Relaxed structures: P63/mmc Hf(10-11) on Pnma LaInO3(100)

5 cells of Hf(10-11) on 2 of LaInO3(100), with [1-543] along [01-1]; the film is strained by +3.4% and −0.1% in the plane and −1.1% along its normal. The learned potential PET-MAD placed the film on the substrate, for up to three pairs of terminations. DFT then relaxed up to 6 Å on each side of the interface, with the rest of the substrate held and the rest of the film rigid, and the same atoms of each slab alone.

The interface (Hf50In28La28O84), relaxed in r2SCAN+rVV10:
190
Lattice="5.7234 8.2268 0 -5.7234 8.2268 0 0 0 44.8" pbc="T T F"
O -1.945 3.973 6.758
O -1.944 8.369 6.76
O 3.78 8.369 6.76
O -1.945 12.199 6.758
O 0.653 2.057 7.352
La -2.712 6.172 7.418
La 3.011 6.172 7.418
O 0.653 10.284 7.352
In -0.087 4.004 7.7
In -0.085 8.337 7.701
In 5.638 8.337 7.701
In -0.087 12.231 7.7
O -0.41 6.168 7.793
La -2.792 10.286 7.824
La 2.931 10.286 7.824
O -0.41 14.395 7.793
O 1.694 4.598 8.766
O -4.031 7.744 8.767
O 1.693 7.744 8.767
O 1.694 12.825 8.766
O -1.068 3.676 9.549
O -1.068 11.902 9.549
O -1.064 8.655 9.553
O 4.659 8.655 9.553
La 0.122 6.171 10.246
La 0.122 14.398 10.246
O -3.508 10.283 10.286
O 2.215 10.283 10.286
In 2.839 4.093 10.585
In -2.885 8.248 10.585
In 2.839 8.248 10.585
In 2.838 12.319 10.585
O -2.259 6.17 10.755
O 3.464 6.17 10.755
La -0.087 2.055 10.961
La -0.087 10.282 10.961
O 1.121 4.61 11.786
O -4.603 7.731 11.786
O 1.121 7.731 11.786
O 1.121 12.836 11.786
O -1.741 3.617 12.398
O -1.741 8.723 12.398
O 3.982 8.723 12.398
O -1.741 11.844 12.398
O 0.654 2.057 13.306
La -2.951 6.17 13.259
La 2.772 6.17 13.259
O 0.654 10.284 13.306
In 0 0 13.577
In 0 4.113 13.577
In 0 8.227 13.577
In 0 12.34 13.577
O -0.654 6.17 13.847
O -0.654 14.397 13.847
La -2.772 10.284 13.895
La 2.951 10.283 13.895
O 1.741 4.61 14.756
O -3.982 7.731 14.756
O 1.741 7.731 14.756
O 1.741 12.836 14.756
O -1.121 3.617 15.368
O -1.121 8.723 15.368
O 4.603 8.723 15.368
O -1.121 11.844 15.368
La 0.089 6.17 16.229
La 0.089 14.397 16.229
O -3.516 10.283 16.277
O 2.208 10.284 16.277
In -2.862 4.113 16.547
In 2.862 4.113 16.547
In -2.862 8.227 16.547
In 2.862 8.227 16.547
O -2.208 6.17 16.817
O 3.516 6.17 16.817
La -0.089 2.057 16.865
La -0.089 10.284 16.865
O 1.121 4.61 17.726
O -4.603 7.731 17.726
O 1.121 7.731 17.726
O 1.121 12.836 17.726
O -1.741 3.617 18.338
O -1.741 8.723 18.338
O 3.982 8.723 18.338
O -1.741 11.844 18.338
O 0.654 2.057 19.247
La -2.951 6.17 19.199
La 2.772 6.17 19.199
O 0.654 10.284 19.247
In 0 0 19.517
In 0 4.113 19.517
In 0 8.227 19.517
In 0 12.34 19.517
O -0.654 6.17 19.788
La -2.772 10.284 19.835
La 2.951 10.283 19.835
O -0.654 14.397 19.788
O 1.741 4.61 20.697
O -3.982 7.731 20.697
O 1.741 7.731 20.697
O 1.741 12.836 20.697
O -1.121 3.61 21.273
O -1.104 8.675 21.314
O 4.594 8.736 21.264
O -1.104 11.888 21.31
La 0.1 6.217 22.229
O -3.406 10.287 22.159
La 0.105 14.35 22.226
O 2.214 10.284 22.295
In -2.818 4.116 22.426
In 2.903 8.223 22.423
In 2.846 4.169 22.514
In -2.879 8.175 22.517
La 0.011 2.047 22.707
La -0.167 10.285 22.748
O -2.209 6.128 22.836
O 3.522 6.215 22.823
O 1.13 4.676 23.647
O -4.63 7.712 23.609
O 1.237 8.021 23.826
O 1.244 12.544 23.83
O -1.706 3.568 24.249
O -1.638 8.764 24.175
O -1.63 11.817 24.173
O 4.01 8.76 24.253
O 1.018 2.06 24.836
La 2.441 10.276 25.183
La -2.92 5.661 25.291
La 2.786 6.653 25.27
In 0.072 0.188 25.485
In 0.073 3.92 25.488
In -0.331 7.555 25.487
In -0.321 13.023 25.49
La -2.536 10.296 25.661
O 2.113 8.642 26.883
O 2.118 11.911 26.885
O 2.195 5.212 26.968
O -3.526 7.113 26.971
O -0.767 10.28 27.5
O -1.599 5.395 27.562
O 4.123 6.933 27.555
Hf 0.427 5.272 28.003
Hf 0.426 15.282 27.998
Hf 0.354 8.684 28.178
Hf 0.355 11.873 28.177
Hf 0.296 2.05 28.302
Hf -2.355 3.72 28.544
Hf 3.367 8.605 28.54
Hf 3.415 5.315 28.619
Hf -2.31 7.014 28.624
Hf -2.321 10.276 28.995
Hf 1.588 6.976 30.516
Hf 1.587 13.578 30.517
Hf 1.455 3.717 30.611
Hf -4.269 8.611 30.612
Hf 1.454 10.277 30.599
Hf -1.141 2.049 31.071
Hf 4.631 6.977 31.148
Hf -1.085 8.57 31.093
Hf -1.085 11.984 31.092
Hf -1.092 5.35 31.15
Hf 2.809 5.34 33.014
Hf -2.915 6.985 33.014
Hf 2.809 8.631 33.014
Hf -2.915 10.276 33.014
Hf 2.809 11.921 33.014
Hf 0.194 0.405 33.456
Hf 0.194 3.696 33.456
Hf 0.194 6.987 33.456
Hf 0.193 10.277 33.456
Hf 0.194 13.568 33.456
Hf -1.627 5.339 35.395
Hf 4.096 6.984 35.395
Hf -1.627 8.63 35.395
Hf 4.096 10.275 35.395
Hf -1.627 11.92 35.395
Hf 1.5 5.346 35.904
Hf -4.223 6.992 35.904
Hf 1.501 8.637 35.904
Hf -4.223 10.282 35.904
Hf 1.5 11.928 35.904
Hf -0.43 3.692 37.71
Hf -0.43 6.983 37.71
Hf 5.294 8.628 37.71
Hf -0.43 10.274 37.71
Hf -0.43 13.564 37.71
Hf -2.983 5.337 38.124
Hf 2.74 6.983 38.124
Hf -2.983 8.628 38.124
Hf 2.74 10.273 38.124
Hf -2.983 11.919 38.124

The strained slab of P63/mmc Hf(10-11) alone (Hf50), relaxed in r2SCAN+rVV10:
50
Lattice="5.7234 8.2268 0 -5.7234 8.2268 0 0 0 23.04" pbc="T T F"
Hf 0.252 2.057 6.607
Hf 0.251 5.347 6.608
Hf 0.251 8.638 6.607
Hf 0.252 11.929 6.607
Hf 0.251 15.219 6.608
Hf -2.302 3.699 7.033
Hf 3.421 5.345 7.032
Hf -2.302 6.992 7.032
Hf 3.422 8.637 7.033
Hf -2.302 10.282 7.033
Hf 1.518 3.702 8.885
Hf 1.519 6.992 8.886
Hf -4.205 8.638 8.885
Hf 1.518 10.283 8.885
Hf 1.519 13.574 8.886
Hf -1.065 2.055 9.344
Hf -1.064 5.346 9.344
Hf 4.659 6.991 9.344
Hf -1.065 8.636 9.344
Hf -1.065 11.928 9.344
Hf 2.886 5.346 11.299
Hf -2.837 6.991 11.299
Hf 2.886 8.636 11.299
Hf -2.837 10.282 11.299
Hf 2.886 11.927 11.299
Hf 0.271 0.411 11.742
Hf 0.271 3.702 11.742
Hf 0.271 6.992 11.742
Hf 0.271 10.283 11.742
Hf 0.271 13.574 11.742
Hf -1.549 5.345 13.68
Hf 4.174 6.99 13.68
Hf -1.549 8.635 13.68
Hf 4.174 10.281 13.68
Hf -1.549 11.926 13.68
Hf 1.578 5.352 14.19
Hf -4.145 6.997 14.19
Hf 1.578 8.643 14.19
Hf -4.145 10.288 14.19
Hf 1.578 11.933 14.19
Hf -0.352 3.698 15.995
Hf -0.352 6.989 15.995
Hf 5.371 8.634 15.995
Hf -0.352 10.279 15.995
Hf -0.352 13.57 15.995
Hf -2.905 5.343 16.41
Hf 2.818 6.988 16.41
Hf -2.905 8.634 16.41
Hf 2.818 10.279 16.41
Hf -2.905 11.925 16.41
